Relaxed structures: AlAs0.25Sb0.75/In0.875Al0.125P on AlAs0.25Sb0.75(110)

Each layer is strained to the substrate's lattice, and an alloy is one quasirandom cell.

Bulk In0.875Al0.125P, strained in its (110) plane (2 Al, 14 In and 16 P atoms), relaxed in r2SCAN+rVV10:
32
Lattice="8.5419 0 0 0 12.08 0 0 0 8.0673" pbc="T T T"
P 6.406 10.501 0.913
P 6.397 4.528 1.007
P 2.145 4.556 0.996
In 4.29 6.039 0.984
In 8.522 6.051 0.984
P 2.131 10.592 1.01
In 4.287 12.018 0.994
In 8.522 12.024 0.993
P 8.534 1.505 3.024
In 2.154 2.971 3.041
In 6.39 2.96 3.041
P 0.004 7.602 3.036
P 4.269 7.574 3.025
In 2.155 9.063 3.05
In 6.388 9.057 3.046
P 4.284 1.413 3.122
P 6.405 4.551 5.043
P 2.244 10.686 5.044
P 2.138 4.579 5.055
In 4.29 6.043 5.065
In 8.523 6.047 5.064
P 6.299 10.595 5.138
Al 4.284 12.045 5.059
In 8.526 12.025 5.057
P 4.273 1.437 6.963
In 2.154 2.969 7.044
In 6.389 2.963 7.043
P 8.432 7.698 7.043
In 2.153 9.063 7.037
Al 6.385 9.085 7.039
P 0 1.529 7.059
P 4.38 7.671 7.058

A superlattice of the two layers (36 Al, 8 As, 28 In, 32 P and 24 Sb atoms), relaxed in r2SCAN:
128
Lattice="8.5419 0 0 0 12.08 0 0 0 33.2156" pbc="T T T"
Al 4.182 0.021 0.921
Al 0.08 6.146 0.931
Al 4.179 6.11 0.996
Sb 6.427 10.645 0.991
Al 0.086 0.116 1.089
Sb 6.418 4.623 1.125
As 2.114 4.665 1.06
As 2.116 10.733 1.167
As 0.067 1.591 3.123
Sb 4.233 1.6 3.067
Al 2.043 3.151 3.056
Sb 0.061 7.694 3.11
Sb 4.207 7.701 3.133
Al 6.527 2.989 3.206
Al 6.406 9.157 3.162
Al 2.132 9.364 3.239
Al 0.125 0.154 5.187
Al 4.142 0.072 5.25
Sb 2.123 4.599 5.293
Sb 6.424 4.613 5.313
Al 0.023 6.18 5.274
Al 4.251 6.156 5.27
As 2.112 10.73 5.327
Sb 6.424 10.737 5.288
Sb 0.052 1.596 7.44
Sb 4.217 1.596 7.432
Sb 0.057 7.696 7.439
Sb 4.215 7.696 7.442
Al 6.409 3.084 7.472
Al 6.42 9.184 7.459
Al 2.12 9.369 7.454
Al 2.13 3.217 7.557
Al 4.159 0.03 9.565
Al 0.109 0.117 9.649
As 2.118 4.619 9.604
Sb 6.421 4.623 9.623
Al 0.119 6.094 9.559
Al 4.149 6.072 9.572
As 2.113 10.714 9.592
Sb 6.425 10.719 9.611
Al 2.045 3.134 11.621
As 0.072 1.596 11.654
Sb 4.23 1.605 11.683
Al 6.527 2.982 11.721
Sb 0.065 7.695 11.674
Sb 4.206 7.696 11.663
Al 6.407 9.144 11.725
Al 2.135 9.358 11.705
Al 0.114 0.146 13.69
Al 4.156 0.054 13.831
Sb 6.428 4.599 13.847
Al 4.264 6.139 13.787
Al 0.011 6.178 13.829
As 2.111 10.72 13.815
Sb 2.119 4.597 13.859
Sb 6.43 10.719 13.869
Sb 0.015 1.602 15.913
Sb 4.259 7.702 15.921
Al 2.129 9.305 15.925
Sb 4.261 1.599 15.993
Sb 0.016 7.698 15.977
Al 6.412 3.15 16.079
Al 2.134 3.161 16.113
Al 6.414 9.237 16.103
P 2.142 10.485 17.991
P 2.143 4.426 18.105
P 6.403 4.429 18.067
In 4.266 5.913 18.102
P 6.405 10.485 18.109
In 0.005 11.934 18.103
In 0.008 5.908 18.152
In 4.269 11.94 18.186
P 8.539 1.393 20.147
In 6.391 2.841 20.111
P 4.271 7.456 20.133
In 2.156 8.943 20.066
In 2.155 2.841 20.154
P 0.003 7.493 20.165
In 6.388 8.938 20.165
P 4.279 1.313 20.299
P 6.406 4.434 22.124
P 2.241 10.554 22.101
P 2.136 4.467 22.158
In 4.289 5.93 22.183
In 8.523 5.935 22.192
Al 4.28 11.919 22.199
In 8.525 11.904 22.177
P 6.296 10.473 22.26
P 4.267 1.315 24.095
In 6.387 2.843 24.133
In 2.15 8.95 24.126
P 0 1.405 24.186
In 2.151 2.853 24.15
P 4.377 7.551 24.183
P 8.431 7.58 24.172
Al 6.384 8.963 24.157
P 6.405 10.387 26.089
P 2.141 4.43 26.18
P 6.395 4.404 26.172
In 4.285 5.916 26.182
In 8.521 5.93 26.178
P 2.13 10.463 26.191
In 4.284 11.897 26.19
In 8.523 11.906 26.201
In 2.15 2.839 28.224
In 6.388 2.843 28.213
P 4.272 7.449 28.232
P 8.538 7.476 28.235
In 2.151 8.932 28.241
In 6.388 8.939 28.21
P 4.283 1.29 28.315
P 8.527 1.373 28.255
P 6.402 4.419 30.228
P 2.138 4.461 30.225
P 2.241 10.557 30.246
Al 4.271 11.916 30.247
In 4.283 5.921 30.282
In 8.528 5.916 30.263
P 6.293 10.461 30.304
In 8.53 11.899 30.309
P 4.23 1.316 32.149
In 6.382 2.799 32.218
In 2.15 2.908 32.243
P 8.466 7.58 32.247
Al 6.387 8.915 32.17
P 0.033 1.414 32.332
P 4.34 7.54 32.307
In 2.147 9.021 32.305
